Relaxed point defects in TiS2Se3In3 (P3)

Each is one defect in a periodic cell, named by the atoms that it adds and removes. Nearby atoms may have rearranged, and its site needn't be the most stable one. Unless it was free, the lattice is the bulk crystal's, which may come from another functional.

One In vacancy (In35S24Se36Ti12, charge +1), relaxed in r2SCAN+rVV10:
107
Lattice="10.3491 5.9751 0 0 11.9501 0 0 0 23.2539" pbc="T T T"
Ti 0.056 0.084 0.038
Ti 6.892 5.944 0.037
Ti 3.51 6.053 0.034
Ti 1.716 8.926 0.038
Ti 8.616 8.933 0.049
Ti 5.234 9.042 0.042
Ti 3.438 11.914 0.027
Ti 5.163 14.904 0.034
Ti 8.682 15.023 0.037
Ti 1.777 3.067 0.066
Ti 10.34 11.913 0.062
Ti 6.962 12.03 0.054
S 0.007 2 1.439
S 5.199 5.017 1.42
S 8.624 4.996 1.437
S 0.025 8.018 1.446
S 3.461 7.977 1.436
S 6.924 8.012 1.447
S 1.747 10.994 1.429
S 5.171 10.97 1.434
S 6.909 13.959 1.446
S 3.48 2.033 1.452
S 1.733 4.994 1.463
S 8.647 10.998 1.466
Se 9.067 7.735 4.558
Se 5.498 5.713 4.736
Se 5.65 9.824 4.737
Se 9.09 15.555 4.71
Se 2.158 7.73 4.769
Se 2.268 11.802 4.764
Se 5.638 13.75 4.879
Se 1.686 3.799 5.803
In 6.859 7.737 5.818
Se 9.36 11.31 5.789
In 10.174 17.753 5.776
In 3.342 9.743 6.009
In 6.827 15.799 6.019
In 6.781 11.733 6.119
In 3.331 5.861 6.209
In 3.341 13.733 6.154
In 10.3 13.774 6.212
In 0.095 4.132 8.109
In 6.854 7.899 8.59
In 10.319 17.837 8.561
In 3.425 9.882 8.803
In 6.895 15.912 8.809
In 6.91 11.903 8.918
In 3.424 1.982 8.955
In 3.497 6.038 8.963
In 0.029 8.03 8.967
Se 9.316 8.135 9.504
Se 2.147 4.015 9.941
Se 9.304 11.814 9.932
Se 5.756 9.845 10.03
Se 2.205 11.884 10.007
Se 5.845 5.976 10.123
Se 5.756 13.916 10.129
Se 9.164 16.02 10.121
Se 2.314 7.99 10.26
Se 1.174 2.073 13.065
Se 4.63 4.063 13.083
Se 1.177 6.058 13.101
Se 8.088 6.079 13.084
Se 4.64 8.053 13.111
Se 8.079 10.036 13.067
Se 1.176 10.057 13.108
Se 4.625 12.028 13.095
Se 8.069 14.029 13.083
In 2.326 4.055 14.372
In 5.792 6.051 14.38
In 2.327 8.054 14.378
In 9.236 8.063 14.381
In 5.799 10.045 14.385
In 9.215 12.028 14.369
In 2.321 12.057 14.385
In 5.773 14.026 14.387
In 9.214 16.029 14.376
In 2.343 4.067 17.164
In 5.787 6.06 17.17
In 2.339 8.06 17.168
In 9.238 8.059 17.17
In 5.793 10.046 17.176
In 2.334 12.049 17.174
In 9.224 12.043 17.161
In 5.784 14.033 17.179
In 9.23 16.022 17.167
Se 1.181 6.059 18.434
Se 1.186 10.049 18.445
Se 1.184 2.087 18.463
Se 4.638 4.074 18.464
Se 8.085 6.061 18.454
Se 4.635 8.053 18.452
Se 8.093 10.049 18.461
Se 4.633 12.031 18.455
Se 8.084 14.032 18.459
S 0.044 4.028 21.905
S 3.455 3.981 21.904
S 6.942 4.021 21.886
S 1.764 7.008 21.903
S 5.198 6.97 21.892
S 8.668 7.022 21.899
S 0.015 9.96 21.896
S 3.492 9.993 21.885
S 6.919 9.965 21.906
S 8.651 12.937 21.91
S 1.75 12.95 21.899
S 5.225 12.989 21.902

One In vacancy (In35S24Se36Ti12, charge +3), relaxed in r2SCAN+rVV10:
107
Lattice="10.3491 5.9751 0 0 11.9501 0 0 0 23.2539" pbc="T T T"
Ti 0.134 5.716 -0.001
Ti 7.117 11.762 0.005
S 0.188 1.714 1.328
S 1.899 10.743 1.333
S 5.337 10.681 1.349
S 3.591 13.706 1.35
S 8.771 16.693 1.344
S 1.895 4.749 1.359
S 5.352 4.763 1.361
S 3.628 7.716 1.352
S 7.071 7.74 1.351
S 0.177 7.756 1.386
S 8.803 10.715 1.386
S 7.074 13.694 1.395
Se 2.298 3.98 4.747
Se 2.298 11.957 4.74
Se 9.194 11.951 4.727
Se 5.73 13.946 4.736
Se 9.182 15.938 4.747
Se 5.748 5.995 4.789
Se 2.298 7.966 4.751
Se 9.169 7.96 4.763
Se 5.758 9.938 4.758
In 3.442 1.997 6.034
In 6.887 3.976 6.035
In 3.435 5.971 6.044
In 3.452 9.967 6.008
In 10.342 9.958 6.016
In 0 11.949 6.025
In 6.892 11.956 5.995
In 10.337 13.946 6
In 6.894 7.978 6.082
In 3.43 2.025 8.814
In 6.886 3.988 8.831
In 3.409 5.982 8.834
In 3.334 9.996 8.807
In 10.339 9.967 8.804
In 0.002 11.948 8.818
In 6.932 12.063 8.789
In 10.314 13.969 8.784
In 6.933 7.918 8.885
Se 2.265 3.993 10.133
Se 5.712 5.953 10.13
Se 2.236 7.992 10.099
Se 9.235 7.962 10.137
Se 5.718 10.031 10.104
Se 2.293 11.996 10.137
Se 9.202 11.978 10.094
Se 5.719 13.958 10.133
Se 9.19 15.94 10.117
Se 4.36 7.85 12.893
In 5.865 9.932 12.853
Se 8.43 9.994 12.947
Se 0.968 10.409 12.949
Se 7.862 6.124 13.067
Se 7.829 14.092 13.119
Se 4.437 3.865 13.16
Se 1.101 6.11 13.188
In 2.108 8.44 14.17
Se 1.317 1.466 14.302
In 5.566 5.984 14.322
In 9.099 12.15 14.348
In 9.126 16.113 14.314
In 2.117 3.949 14.358
In 9.125 7.943 14.48
Se 4.698 11.477 14.624
In 5.707 14.044 14.677
In 2.091 8.444 16.951
In 5.363 10.555 17.032
In 5.517 6.302 17.074
In 8.96 12.369 17.105
In 9 16.334 17.128
In 2.056 4.299 17.188
In 8.806 8.278 17.212
In 5.577 14.439 17.419
Se 4.41 8.429 18.183
Se 0.965 6.43 18.275
Se 7.658 10.406 18.285
Se 4.304 4.466 18.539
Se 7.733 6.26 18.49
Se 0.89 10.205 18.545
Se 7.952 14.33 18.529
Se 0.618 2.685 18.705
Se 4.521 12.377 18.713
In 1.965 12.475 19.106
S 1.905 12.663 21.738
S 3.625 3.714 21.831
S 1.912 6.75 21.82
S 5.345 6.707 21.778
S 8.818 6.742 21.805
S 0.159 9.678 21.842
S 3.643 9.731 21.8
S 7.093 9.701 21.817
S 8.796 12.684 21.827
S 7.074 15.695 21.819
S 0.184 3.784 21.856
S 5.391 12.716 21.875
Ti 1.924 2.858 23.231
Ti 7.021 5.684 23.201
Ti 3.646 5.804 23.213
Ti 1.877 8.674 23.227
Ti 5.402 8.747 23.174
Ti 8.782 8.672 23.217
Ti 3.646 11.624 23.242
Ti 0.129 11.715 23.221
Ti 8.809 14.729 23.221
Ti 5.319 14.646 23.25

One In vacancy (In35S24Se36Ti12, charge -1), relaxed in r2SCAN+rVV10:
107
Lattice="10.3491 5.9751 0 0 11.9501 0 0 0 23.2539" pbc="T T T"
Ti 5.19 9.005 0.046
Ti 0.015 0.026 0.092
Ti 1.74 3.009 0.067
Ti 5.171 2.991 0.09
Ti 0.003 5.987 0.091
Ti 3.446 6.009 0.079
Ti 6.892 5.991 0.058
Ti 1.732 8.982 0.124
Ti 8.626 8.964 0.054
Ti 3.448 11.957 0.076
Ti 6.909 11.993 0.083
Ti 8.642 14.983 0.075
S 5.183 5.002 1.45
S 0.001 2.016 1.456
S 3.456 2.018 1.477
S 1.731 4.997 1.487
S 8.615 5.013 1.464
S 0 7.986 1.487
S 3.474 7.99 1.467
S 6.904 7.995 1.453
S 1.74 10.987 1.472
S 5.173 10.977 1.454
S 8.626 10.965 1.453
S 6.902 13.96 1.489
Se 2.228 11.824 4.514
Se 5.679 5.859 4.711
Se 2.208 7.7 4.657
Se 9.112 7.942 4.659
Se 5.787 9.861 4.654
Se 9.162 11.877 4.707
Se 9.038 15.719 4.654
Se 2.435 3.471 5.616
Se 5.26 13.797 5.61
In 3.366 9.858 5.712
In 10.318 17.799 5.729
In 6.846 7.86 6.003
In 10.304 13.851 6.015
In 3.434 5.88 6.105
In 10.221 9.884 6.087
In 6.909 11.791 6.086
In 6.835 15.872 6.087
In 3.592 2.228 7.876
In 10.31 6.002 8.502
In 3.497 9.932 8.491
In 6.987 4.093 8.838
In 0 7.971 8.802
In 6.909 7.975 8.794
In 10.301 10.009 8.842
In 6.973 11.936 8.839
In 3.504 6.101 8.856
Se 2.457 12.211 9.329
Se 2.424 3.889 9.767
Se 5.618 14.006 9.765
Se 9.241 7.903 10.025
Se 5.681 9.962 10.016
Se 2.308 8.117 10.055
Se 9.322 16.017 10.058
Se 5.785 6.021 10.174
Se 9.231 11.999 10.207
Se 1.162 2.009 13.113
Se 4.603 4 13.126
Se 1.171 5.994 13.13
Se 8.056 5.997 13.15
Se 8.051 9.973 13.134
Se 4.596 11.975 13.114
Se 8.045 13.978 13.129
Se 4.603 7.992 13.151
Se 1.163 9.994 13.15
In 2.308 3.995 14.42
In 5.75 5.991 14.427
In 2.305 7.991 14.433
In 9.219 7.988 14.422
In 5.748 9.995 14.423
In 2.312 11.987 14.436
In 9.207 11.979 14.403
In 5.744 13.96 14.42
In 9.207 15.959 14.432
In 2.306 3.997 17.212
In 5.75 5.99 17.214
In 2.3 7.983 17.22
In 9.204 7.981 17.214
In 5.754 9.975 17.213
In 2.304 11.969 17.225
In 9.206 11.968 17.199
In 5.749 13.955 17.212
In 9.206 15.947 17.219
Se 1.149 2.012 18.515
Se 4.606 3.996 18.51
Se 1.149 5.983 18.506
Se 8.049 5.985 18.507
Se 4.601 7.984 18.508
Se 1.156 9.974 18.517
Se 8.06 9.978 18.501
Se 4.604 11.959 18.515
Se 8.049 13.953 18.503
S 1.74 1.011 21.937
S 0.024 4.014 21.925
S 3.454 3.998 21.939
S 6.918 3.998 21.927
S 1.744 7.007 21.944
S 5.185 6.978 21.926
S 8.65 6.995 21.917
S 3.459 9.976 21.922
S 6.905 9.982 21.923
S 5.197 12.978 21.929
S 8.644 12.959 21.948
S 0.006 9.964 21.953

One In vacancy (In35S24Se36Ti12, charge +2, atomic moments summing to 0.6 μB), loosely relaxed in r2SCAN+rVV10:
107
Lattice="10.3491 5.9751 0 0 11.9501 0 0 0 23.2539" pbc="T T T"
Ti 7.122 11.764 0.005
S 0.19 1.708 1.327
S 1.9 10.744 1.33
S 5.337 10.68 1.349
S 3.592 13.702 1.348
S 8.779 16.69 1.34
S 1.896 4.74 1.361
S 5.357 4.756 1.367
S 3.63 7.715 1.361
S 7.079 7.738 1.356
S 0.179 7.752 1.385
S 8.806 10.713 1.386
S 7.076 13.691 1.393
Se 2.289 3.991 4.738
Se 2.284 7.984 4.74
Se 2.279 11.967 4.734
Se 9.187 11.968 4.715
Se 5.713 13.952 4.717
Se 9.179 15.943 4.724
Se 5.736 6.016 4.769
Se 9.164 7.972 4.762
Se 5.744 9.945 4.765
In 3.429 2.005 6.031
In 6.877 3.988 6.003
In 3.425 5.989 6.032
In 10.332 5.976 6.027
In 3.433 9.981 6.013
In 10.332 9.978 6.012
In 6.886 11.97 5.985
In 10.327 13.961 6.008
In 6.888 7.985 6.088
In 3.415 2.023 8.807
In 6.865 3.99 8.789
In 3.405 5.988 8.815
In 10.335 5.973 8.817
In 3.333 10.003 8.808
In 10.329 9.982 8.794
In 6.92 12.053 8.774
In 10.307 13.974 8.785
In 6.915 7.939 8.888
Se 2.257 3.998 10.115
Se 5.708 5.958 10.109
Se 2.242 7.992 10.087
Se 9.224 7.975 10.126
Se 5.705 10.041 10.115
Se 2.282 11.999 10.139
Se 9.18 11.982 10.088
Se 5.709 13.953 10.105
Se 9.154 15.942 10.097
Se 4.378 7.831 12.907
In 5.847 9.92 12.891
Se 0.983 10.279 12.94
Se 8.396 9.999 12.952
Se 7.888 6.118 13.076
Se 4.447 3.878 13.172
Se 1.091 6.082 13.169
Se 7.809 14.066 13.167
Se 1.347 1.518 14.214
In 2.108 8.348 14.201
In 5.597 5.972 14.337
In 9.148 16.098 14.313
In 2.137 3.984 14.425
In 9.113 12.133 14.373
In 9.172 7.947 14.463
Se 4.683 11.472 14.642
In 5.674 14.055 14.701
In 2.076 8.415 16.975
In 5.359 10.562 17.04
In 5.553 6.284 17.087
In 8.992 12.355 17.125
In 9.012 16.323 17.123
In 2.091 4.365 17.204
In 8.841 8.278 17.178
In 5.559 14.453 17.436
Se 4.42 8.419 18.165
Se 7.66 10.39 18.268
Se 0.959 6.448 18.366
Se 7.778 6.27 18.49
Se 7.947 14.321 18.519
Se 4.334 4.488 18.598
Se 0.903 10.22 18.557
Se 0.64 2.692 18.699
Se 4.517 12.379 18.736
In 1.962 12.493 19.068
S 1.909 12.656 21.733
S 3.627 3.715 21.835
S 0.186 3.778 21.85
S 1.92 6.747 21.829
S 5.348 6.701 21.789
S 8.815 6.742 21.802
S 0.162 9.672 21.837
S 3.648 9.722 21.801
S 7.092 9.697 21.82
S 8.8 12.676 21.826
S 7.077 15.692 21.819
S 5.393 12.713 21.872
Ti 1.926 2.852 23.224
Ti 7.024 5.676 23.206
Ti 3.653 5.805 23.225
Ti 1.875 8.668 23.227
Ti 5.405 8.749 23.183
Ti 8.782 8.666 23.214
Ti 3.641 11.619 23.234
Ti 0.139 11.72 23.206
Ti 5.315 14.639 23.245
Ti 8.814 14.729 23.219
Ti 0.137 5.705 23.251

One Se vacancy (In36S24Se35Ti12, charge +2), relaxed in r2SCAN+rVV10:
107
Lattice="10.3491 5.9751 0 0 11.9501 0 0 0 23.2539" pbc="T T T"
Ti 0.005 0.005 0.002
Ti 1.731 2.994 0.001
Ti 3.454 5.978 0.005
Ti 5.181 8.967 -0.002
Ti 3.44 11.935 0.003
Ti 6.906 11.955 0.009
Ti 5.171 14.923 0.003
Ti 8.632 14.946 0.002
S 3.446 1.992 1.396
S 1.714 4.975 1.383
S 5.173 4.976 1.387
S 8.614 4.975 1.384
S 3.448 7.961 1.383
S 6.898 7.967 1.391
S 10.346 7.96 1.383
S 1.721 10.948 1.384
S 5.164 10.948 1.384
S 8.623 10.947 1.383
S 6.899 13.935 1.387
S 10.348 13.941 1.394
Se 2.303 3.968 4.715
Se 5.753 5.984 4.728
Se 2.277 7.955 4.715
Se 9.179 7.952 4.731
Se 5.755 9.935 4.715
Se 2.297 11.955 4.713
Se 9.205 11.958 4.713
Se 5.732 13.934 4.712
Se 9.208 15.914 4.73
In 3.443 5.972 5.99
In -0.001 7.956 6.026
In 6.894 7.966 6.034
In 3.444 9.951 5.976
In 10.345 9.955 5.983
In 0.003 11.943 6.001
In 6.898 11.943 5.979
In 3.445 13.937 6.011
In 6.895 15.925 5.988
In 3.442 5.962 8.778
In 6.887 7.969 8.819
In 3.444 9.948 8.763
In 10.347 9.951 8.769
In 0.01 11.94 8.79
In 6.894 11.939 8.767
In 3.444 13.931 8.789
In 10.345 13.924 8.806
In 6.887 15.913 8.779
Se 2.29 3.97 10.084
Se 5.737 5.955 10.083
Se 2.305 7.957 10.084
Se 9.205 7.96 10.082
Se 5.726 9.974 10.093
Se 2.316 11.932 10.092
Se 9.185 11.925 10.086
Se 5.74 13.911 10.086
Se 9.19 15.923 10.079
Se 1.189 1.995 13.096
Se 4.6 3.956 13.113
Se 1.155 6.002 13.128
Se 8.05 5.982 13.083
Se 4.601 8.033 13.119
Se 1.2 9.998 13.125
Se 8.021 9.997 13.103
Se 8.014 13.933 13.117
In 2.293 4.012 14.429
In 5.756 5.991 14.384
In 9.2 7.97 14.374
In 9.215 11.963 14.436
In 9.202 15.95 14.388
In 2.301 7.975 14.452
In 5.944 9.668 14.626
In 1.946 11.986 14.622
In 5.917 14.25 14.618
In 2.293 4.003 17.213
In 5.753 5.982 17.197
In 2.3 7.972 17.233
In 9.195 7.964 17.185
In 9.212 11.955 17.22
In 9.202 15.942 17.199
In 5.768 9.958 17.415
In 2.286 11.971 17.412
In 5.755 13.961 17.412
Se 1.11 2.049 18.539
Se 4.578 4.034 18.539
Se 1.149 5.979 18.511
Se 8.048 5.974 18.479
Se 4.587 7.936 18.545
Se 1.13 9.937 18.544
Se 8.113 9.951 18.543
Se 8.095 13.951 18.541
Se 4.597 11.952 18.608
S 0.009 3.981 21.841
S 3.458 9.958 21.841
S 6.907 15.93 21.844
S 3.443 3.969 21.858
S 5.181 6.949 21.855
S 1.738 6.977 21.854
S 8.637 6.975 21.851
S 6.891 9.947 21.854
S 1.734 12.925 21.854
S 8.63 12.925 21.856
S 5.188 12.954 21.861
S 10.341 15.919 21.857
Ti 6.891 5.96 23.248
Ti 8.619 8.944 23.246
Ti 10.339 11.935 23.247
Ti 1.719 8.942 23.25

One interstitial In atom (In37S24Se36Ti12, charge +1), relaxed in r2SCAN+rVV10:
109
Lattice="10.3491 5.9751 0 0 11.9501 0 0 0 23.2539" pbc="T T T"
Ti 0.003 0.005 -0.002
Ti 3.453 5.981 0.007
Ti 6.893 5.969 0.002
Ti 1.726 8.954 0.002
Ti 5.181 8.969 0.002
Ti 8.624 8.955 -0.002
Ti 10.344 11.945 0.004
Ti 6.903 11.954 0.003
Ti 5.175 14.928 0.004
S 0.006 1.993 1.385
S 3.448 1.994 1.401
S 1.713 4.984 1.388
S 5.173 4.973 1.39
S 8.615 4.986 1.385
S 3.455 7.97 1.391
S 6.899 7.97 1.402
S 1.72 10.949 1.385
S 8.621 10.948 1.388
S 5.164 10.961 1.388
S 6.906 13.944 1.387
S 10.346 13.946 1.401
Se 9.129 8.015 4.538
Se 2.382 11.959 4.534
Se 9.182 15.846 4.537
Se 2.325 3.973 4.583
Se 5.725 5.987 4.587
Se 2.287 7.924 4.588
Se 5.772 9.951 4.599
Se 9.176 11.973 4.592
Se 5.746 13.909 4.595
In 0.003 11.946 5.599
In 0.006 4 5.818
In 6.881 3.981 5.828
In 3.454 9.927 5.832
In 3.464 2.001 5.88
In 3.446 5.96 5.919
In 0.011 7.945 5.893
In 6.871 7.954 5.895
In 6.897 11.942 5.918
In 10.348 17.917 8.342
In 3.49 2.059 8.648
In 0.037 4.05 8.599
In 6.822 3.979 8.61
In 3.485 9.881 8.614
In 3.448 5.967 8.72
In 0.039 7.891 8.663
In 6.811 7.958 8.664
In 6.897 11.942 8.704
Se 9.218 7.946 9.757
Se 2.276 11.937 9.764
Se 9.203 15.954 9.78
Se 2.278 3.971 9.996
Se 5.758 5.95 10.007
Se 2.302 7.971 10.007
Se 5.731 9.95 10.002
Se 9.203 11.925 9.997
Se 5.754 13.945 9.993
In 10.347 5.979 11.713
Se 8.063 9.941 13.243
Se 4.58 11.954 13.243
Se 8.061 13.962 13.248
Se 4.588 3.999 13.277
Se 1.17 5.97 13.276
Se 4.593 7.952 13.271
Se 1.177 2.04 13.428
Se 7.979 5.969 13.446
Se 1.188 9.895 13.446
In 5.75 9.959 14.531
In 9.202 11.953 14.538
In 5.75 13.945 14.54
In 2.359 4.079 14.677
In 5.63 5.972 14.676
In 2.357 7.86 14.674
In 9.164 8.021 14.67
In 2.365 11.953 14.669
In 9.175 15.88 14.676
In 5.752 9.956 17.322
In 9.2 11.955 17.328
In 5.75 13.945 17.331
In 5.721 5.978 17.449
In 2.306 7.949 17.447
In 9.193 7.987 17.433
In 2.321 11.965 17.432
In 9.199 15.924 17.438
In 2.332 4.029 17.453
Se 8.035 9.994 18.642
Se 4.639 11.94 18.642
Se 8.03 13.919 18.647
Se 1.153 2.013 18.673
Se 4.638 3.947 18.712
Se 1.101 5.976 18.706
Se 8.045 5.973 18.679
Se 4.612 8.007 18.696
Se 1.165 9.967 18.682
S 0.008 3.985 21.851
S 3.444 3.98 21.874
S 1.741 6.982 21.872
S 5.185 6.957 21.873
S 8.637 6.983 21.868
S 3.458 9.959 21.851
S 6.892 9.953 21.869
S 1.736 12.932 21.868
S 8.636 12.931 21.869
S 5.188 12.957 21.867
S 6.907 15.935 21.851
S 10.343 15.928 21.869
Ti 8.629 14.943 23.248
Ti 1.731 2.996 23.251
Ti 3.447 11.945 23.251

One interstitial In atom (In37S24Se36Ti12, charge +3), relaxed in r2SCAN+rVV10:
109
Lattice="10.3491 5.9751 0 0 11.9501 0 0 0 23.2539" pbc="T T T"
Ti 6.879 5.962 0.091
Ti 3.452 6.054 0.104
Ti 1.705 8.944 0.096
Ti 8.611 8.929 0.094
Ti 5.186 8.977 0.092
Ti 6.966 11.922 0.112
Ti 10.347 11.942 0.093
Ti 8.625 14.939 0.085
Ti 10.289 17.889 0.102
Ti 1.689 3.009 0.249
Ti 3.436 11.892 0.252
Ti 5.185 14.933 0.264
S 1.719 5.013 1.515
S 5.148 5.015 1.514
S 8.605 4.97 1.489
S 10.319 7.927 1.514
S 3.443 7.967 1.493
S 6.896 7.967 1.501
S 1.672 10.938 1.516
S 5.203 10.941 1.516
S 8.624 10.944 1.491
S 6.924 13.903 1.516
S 10.342 13.942 1.497
S 3.443 13.935 1.603
Se 2.305 3.969 4.717
Se 5.751 5.976 4.703
Se 2.28 7.959 4.711
Se 9.188 7.956 4.703
Se 5.754 9.939 4.704
Se 2.302 11.954 4.714
Se 9.205 11.957 4.709
Se 5.738 13.928 4.721
Se 9.208 15.912 4.71
In 3.448 5.974 5.981
In 6.9 7.96 6
In 3.449 9.952 5.977
In 10.345 9.953 5.98
In 6.904 11.937 5.986
In 3.447 13.937 6.011
In 10.347 13.935 6.023
In 6.901 15.929 5.976
In 10.347 17.919 5.983
In 3.448 5.973 8.765
In 10.341 5.97 8.766
In 6.898 7.958 8.78
In 3.451 9.948 8.759
In 10.339 9.946 8.762
In 6.899 11.932 8.767
In 3.447 13.935 8.785
In 10.344 13.933 8.804
In 6.901 15.928 8.76
Se 2.292 3.979 10.041
Se 5.747 5.961 10.042
Se 5.744 9.945 10.048
Se 2.293 11.933 10.04
Se 5.754 13.931 10.039
Se 2.309 7.96 10.052
Se 9.195 7.954 10.051
Se 9.19 11.925 10.055
Se 9.188 15.937 10.053
Se 1.118 2.019 13.031
Se 4.625 4.02 13.024
Se 1.133 6.025 13.045
Se 1.137 9.941 13.038
Se 4.625 11.926 13.032
Se 8.096 13.953 13.041
Se 8.048 5.997 13.139
Se 4.615 7.977 13.137
Se 8.053 9.968 13.123
In 2.303 4.02 14.233
In 2.293 11.957 14.217
In 5.774 13.951 14.227
In 5.742 5.966 14.391
In 2.289 7.985 14.372
In 9.219 7.986 14.39
In 5.754 9.981 14.391
In 9.209 11.973 14.377
In 9.214 15.933 14.369
In 2.277 4.08 17.003
In 2.236 11.877 16.985
In 5.844 13.941 16.996
In 5.783 6.04 17.202
In 2.295 7.981 17.165
In 9.127 7.995 17.204
In 5.804 9.904 17.204
In 9.211 11.962 17.171
In 9.201 15.933 17.16
Se 1.245 2.008 18.336
Se 4.534 12.022 18.33
Se 4.576 3.9 18.359
Se 1.171 5.962 18.466
Se 8.062 5.969 18.506
Se 4.583 7.978 18.514
Se 1.157 9.987 18.465
Se 8.068 9.991 18.543
Se 8.026 13.945 18.463
In 3.453 13.938 20.175
S 1.732 6.983 21.948
S 8.629 12.92 21.948
S 10.335 15.918 21.947
S 3.432 3.924 22.023
S 0.034 3.961 21.991
S 5.174 6.96 21.952
S 8.622 6.967 21.951
S 6.899 9.944 21.954
S 3.457 9.991 21.99
S 1.77 12.942 22.018
S 5.145 12.978 22.019
S 6.868 15.911 21.991

One interstitial In atom (In37S24Se36Ti12, charge +2, atomic moments summing to 0.7 μB), relaxed in r2SCAN+rVV10:
109
Lattice="10.3491 5.9751 0 0 11.9501 0 0 0 23.2539" pbc="T T T"
Ti 0.005 0.009 0.002
Ti 1.735 2.999 -0.001
Ti 3.456 5.984 0.006
Ti 6.892 5.968 0.001
Ti 1.724 8.951 0.001
Ti 5.183 8.972 0.005
Ti 8.623 8.955 0.001
Ti 3.447 11.942 0
Ti 10.344 11.943 0.007
Ti 6.905 11.958 0.011
Ti 5.173 14.927 0.007
Ti 8.631 14.945 -0.002
S 0.008 1.991 1.388
S 3.45 1.997 1.404
S 1.717 4.983 1.391
S 5.173 4.977 1.392
S 8.615 4.987 1.386
S 0 7.972 1.404
S 3.454 7.966 1.391
S 6.9 7.971 1.404
S 1.721 10.949 1.388
S 8.624 10.949 1.395
S 5.163 10.959 1.394
S 6.906 13.944 1.394
Se 9.113 8.031 4.532
Se 2.4 11.952 4.529
Se 9.175 15.828 4.522
Se 2.314 3.96 4.605
Se 5.735 5.984 4.612
Se 2.283 7.932 4.615
Se 5.765 9.94 4.615
Se 9.191 11.967 4.618
Se 5.737 13.921 4.622
In 10.348 17.921 5.524
In 10.347 9.959 5.842
In 6.898 15.931 5.846
In 3.443 5.955 5.912
In 0.003 7.956 5.912
In 6.876 7.955 5.917
In 3.452 9.932 5.855
In 6.897 11.938 5.908
In 3.453 13.938 5.904
In 10.339 17.901 8.271
In 0.043 4.037 8.632
In 6.82 3.986 8.638
In 3.486 9.871 8.648
In 3.475 2.057 8.683
In 3.443 5.958 8.713
In 0.045 7.891 8.692
In 6.802 7.955 8.696
In 6.895 11.94 8.694
Se 9.241 7.884 9.784
Se 2.211 11.928 9.79
Se 9.227 15.992 9.814
Se 2.279 3.973 10.026
Se 5.743 5.948 10.027
Se 2.307 7.958 10.027
Se 5.735 9.96 10.027
Se 9.195 11.921 10.009
Se 5.754 13.938 10.005
In 0 -0.001 11.665
Se 4.599 3.993 13.245
Se 1.157 5.977 13.238
Se 4.603 7.974 13.219
Se 8.07 9.944 13.241
Se 4.576 11.959 13.243
Se 8.064 13.973 13.247
Se 1.139 1.975 13.386
Se 8.072 5.971 13.41
Se 1.143 9.978 13.416
In 5.756 9.967 14.531
In 9.2 11.962 14.541
In 5.754 13.946 14.546
In 2.347 4.066 14.603
In 5.654 5.991 14.595
In 2.359 7.886 14.596
In 9.162 8.044 14.699
In 2.386 11.965 14.704
In 9.163 15.864 14.719
In 5.755 9.964 17.324
In 9.194 11.961 17.334
In 5.753 13.941 17.339
In 2.305 3.992 17.396
In 5.743 5.982 17.389
In 2.307 7.966 17.39
In 9.193 7.99 17.464
In 2.321 11.964 17.469
In 9.198 15.927 17.483
Se 4.614 3.974 18.643
Se 1.132 5.975 18.642
Se 4.609 7.989 18.643
Se 1.155 2.019 18.691
Se 8.024 5.98 18.686
Se 1.178 9.946 18.687
Se 8.033 10.002 18.653
Se 4.645 11.941 18.657
Se 8.026 13.916 18.667
S 0.01 3.988 21.854
S 3.447 3.977 21.871
S 1.739 6.981 21.869
S 5.184 6.958 21.869
S 8.639 6.985 21.869
S 3.46 9.961 21.854
S 6.893 9.953 21.874
S 1.737 12.931 21.87
S 8.635 12.929 21.874
S 5.191 12.958 21.873
S 6.908 15.936 21.853
S 10.343 15.926 21.87
